Relaxed crystal structures

FeBr2·2H2O (C2/m), relaxed in r2SCAN+U+rVV10:
{"group": "C2/m", "cell": {"a": 7.583, "b": 8.627, "c": 3.831, "beta": 97.71}, "sites": [["Fe", "2a", 0, 0, 0], ["O", "4g", 0, 0.2373, 0], ["H", "8j", 0.0799, 0.3038, 0.1548], ["Br", "4i", 0.247, 0, 0.5535]]}

FeCl2·2H2O (C2/m), relaxed in r2SCAN+U+rVV10:
{"group": "C2/m", "cell": {"a": 7.184, "b": 8.418, "c": 3.634, "beta": 97.61}, "sites": [["Fe", "2a", 0, 0, 0], ["O", "4g", 0, 0.2437, 0], ["H", "8j", 0.0841, 0.3121, 0.1629], ["Cl", "4i", 0.2442, 0, 0.5521]]}

FeH2BO3(OH) (P-1), relaxed in r2SCAN+U+rVV10:
{"group": "P-1", "cell": {"a": 3.256, "b": 5.469, "c": 9.042, "alpha": 85.56, "beta": 80.65, "gamma": 89.91}, "sites": [["Fe", "2i", 0.2438, 0.243, 0.0097], ["H", "2i", 0.1178, 0.2813, 0.5455], ["H", "2i", 0.2556, 0.0254, 0.7808], ["H", "2i", 0.365, 0.2297, 0.2918], ["B", "2i", 0.1296, 0.5584, 0.2712], ["O", "2i", 0.0541, 0.2497, 0.6554], ["O", "2i", 0.2015, 0.5707, 0.1183], ["O", "2i", 0.2341, 0.3523, 0.3559], ["O", "2i", 0.2957, 0.9378, 0.8757]]}

Tl2Fe2O3(OH)4·H2O (P1), relaxed in r2SCAN+U+rVV10:
{"group": "P1", "cell": {"a": 5.084, "b": 6.381, "c": 13.135, "alpha": 88.59, "beta": 84.53, "gamma": 70.37}, "sites": [["Tl", "1a", 0, 0, 0], ["Tl", "1a", 0.005, 0.4992, 0.9995], ["Tl", "1a", 0.0823, 0.9551, 0.4325], ["Tl", "1a", 0.1254, 0.4435, 0.4342], ["Fe", "1a", 0.048, 0.2263, 0.2169], ["Fe", "1a", 0.0515, 0.7237, 0.2168], ["Fe", "1a", 0.9335, 0.2795, 0.785], ["Fe", "1a", 0.9337, 0.7785, 0.7844], ["O", "1a", 0.1478, 0.9772, 0.6989], ["O", "1a", 0.154, 0.4713, 0.7026], ["O", "1a", 0.2166, 0.1981, 0.8888], ["O", "1a", 0.218, 0.701, 0.8874], ["O", "1a", 0.2737, 0.9202, 0.1307], ["O", "1a", 0.2754, 0.4194, 0.1311], ["O", "1a", 0.3293, 0.1399, 0.3204], ["O", "1a", 0.3326, 0.6493, 0.32], ["O", "1a", 0.6671, 0.8329, 0.666], ["O", "1a", 0.6739, 0.3743, 0.6685], ["O", "1a", 0.7573, 0.0729, 0.8507], ["O", "1a", 0.7594, 0.5751, 0.8535], ["O", "1a", 0.817, 0.295, 0.0934], ["O", "1a", 0.8178, 0.7929, 0.0935], ["O", "1a", 0.867, 0.02, 0.2806], ["O", "1a", 0.8758, 0.5189, 0.2839], ["H", "1a", 0.1006, 0.0003, 0.6284], ["H", "1a", 0.1237, 0.4793, 0.6303], ["H", "1a", 0.4288, 0.1487, 0.8741], ["H", "1a", 0.4305, 0.6521, 0.8742], ["H", "1a", 0.4477, 0.8996, 0.6837], ["H", "1a", 0.4633, 0.4023, 0.6888], ["H", "1a", 0.4825, 0.8699, 0.1182], ["H", "1a", 0.4845, 0.3696, 0.1185], ["H", "1a", 0.5396, 0.0906, 0.3018], ["H", "1a", 0.5428, 0.6027, 0.3033], ["H", "1a", 0.6785, 0.52, 0.6462], ["H", "1a", 0.7142, 0.9156, 0.6083]]}

TlFeO(OH)3 (P1), relaxed in r2SCAN+U+rVV10:
{"group": "P1", "cell": {"a": 5.588, "b": 3.369, "c": 11.304, "alpha": 81.8, "beta": 76.19, "gamma": 79.25}, "sites": [["Tl", "1a", 0, 0, 0], ["Tl", "1a", 0.6109, -0.1513, 0.4779], ["Fe", "1a", 0.1456, 0.3584, 0.2358], ["Fe", "1a", 0.9697, 0.6376, 0.7321], ["O", "1a", 0.0055, 0.9151, 0.2034], ["O", "1a", 1.0387, 0.0848, 0.7969], ["O", "1a", 0.2608, 0.4158, 1.018], ["O", "1a", 0.7287, 0.5778, 0.0081], ["O", "1a", 0.4863, 0.3885, 0.2305], ["O", "1a", 0.6383, 0.7341, 0.7104], ["O", "1a", 0.0243, 0.2581, 0.4103], ["O", "1a", 1.1592, 0.6334, 0.5705], ["H", "1a", 0.4356, 0.432, 0.9798], ["H", "1a", 0.6292, 0.5445, 0.0951], ["H", "1a", 0.601, 1.1383, 0.2404], ["H", "1a", 0.5283, -0.0339, 0.745], ["H", "1a", 1.095, 0.4065, 0.4593], ["H", "1a", 1.1052, 0.8751, 0.5168]]}

FeCl2·2H2O (Immm), relaxed in r2SCAN+U+rVV10:
{"group": "Immm", "cell": {"a": 4.863, "b": 5.28, "c": 8.281}, "sites": [["Fe", "2a", 0, 0, 0], ["O", "4i", 0, 0, 0.2451], ["H", "8m", 0.1619, 0, 0.3144], ["Cl", "2b", 0, 0.5, 0.5], ["Cl", "2d", 0.5, 0, 0.5]]}

FeCl2·2H2O (Cm), relaxed in r2SCAN+U+rVV10:
{"group": "Cm", "cell": {"a": 9.985, "b": 4.927, "c": 9.928, "beta": 101.28}, "sites": [["Fe", "2a", 0.8224, 0, 0.7864], ["Fe", "2a", 0.1931, 0, 0.2283], ["Cl", "2a", 0.0114, 0, 0.0197], ["Cl", "2a", 0.3012, 0, 0.7989], ["Cl", "2a", 0.7177, 0, 0.2266], ["Cl", "2a", 0.0822, 0, 0.4122], ["O", "2a", 0.6621, 0, 0.8892], ["O", "2a", 0.7133, 0, 0.5851], ["O", "2a", 0.9893, 0, 0.6969], ["O", "2a", 0.3707, 0, 0.1603], ["H", "4b", 0.6331, 0.1579, 0.9347], ["H", "4b", 0.6791, 0.1589, 0.5305], ["H", "2a", 0.0879, 0, 0.7338], ["H", "2a", 0.9771, 0, 0.5977], ["H", "4b", 0.4109, 0.1601, 0.127]]}

FeBr2·2H2O (Cm), relaxed in r2SCAN+U+rVV10:
{"group": "Cm", "cell": {"a": 10.291, "b": 5.227, "c": 10.304, "beta": 100.26}, "sites": [["Fe", "2a", 0.8224, 0, 0.7864], ["Fe", "2a", 0.2009, 0, 0.2285], ["Br", "2a", 0.0157, 0, 0.0217], ["Br", "2a", 0.3045, 0, 0.8003], ["Br", "2a", 0.7257, 0, 0.2275], ["Br", "2a", 0.0909, 0, 0.4213], ["O", "2a", 0.667, 0, 0.887], ["O", "2a", 0.721, 0, 0.593], ["O", "2a", 0.9869, 0, 0.7026], ["O", "2a", 0.3772, 0, 0.1688], ["H", "4b", 0.6419, 0.1491, 0.9333], ["H", "4b", 0.6887, 0.1502, 0.5409], ["H", "2a", 0.0815, 0, 0.7396], ["H", "2a", 0.9783, 0, 0.6074], ["H", "4b", 0.4171, 0.1511, 0.1371]]}

FeBr2·2H2O (Cm), relaxed in r2SCAN+U+rVV10:
{"group": "Cm", "cell": {"a": 9.918, "b": 5.455, "c": 10.238, "beta": 101.95}, "sites": [["Fe", "2a", 0.8226, 0, 0.7886], ["Fe", "2a", 0.1927, 0, 0.216], ["Br", "2a", 0.004, 0, 0.0133], ["Br", "2a", 0.3232, 0, 0.7924], ["Br", "2a", 0.6982, 0, 0.2223], ["Br", "2a", 0.1016, 0, 0.4223], ["O", "2a", 0.6677, 0, 0.8908], ["O", "2a", 0.6928, 0, 0.6007], ["O", "2a", 0.9878, 0, 0.698], ["O", "2a", 0.3579, 0, 0.1327], ["H", "2a", 0.5688, 0, 0.8543], ["H", "2a", 0.6808, 0, 0.9883], ["H", "4b", 0.6735, 0.1441, 0.5433], ["H", "2a", 0.0849, 0, 0.7429], ["H", "2a", 0.984, 0, 0.6026], ["H", "2a", 0.348, 0, 0.0358], ["H", "2a", 0.457, 0, 0.1713]]}

FeCl2·2H2O (Immm), relaxed in HSE06+D3:
{"group": "Immm", "cell": {"a": 4.839, "b": 5.306, "c": 8.24}, "sites": [["Fe", "2a", 0, 0, 0], ["O", "4i", 0, 0, 0.2454], ["H", "8m", 0.1621, 0, 0.3148], ["Cl", "2b", 0, 0.5, 0.5], ["Cl", "2d", 0.5, 0, 0.5]]}
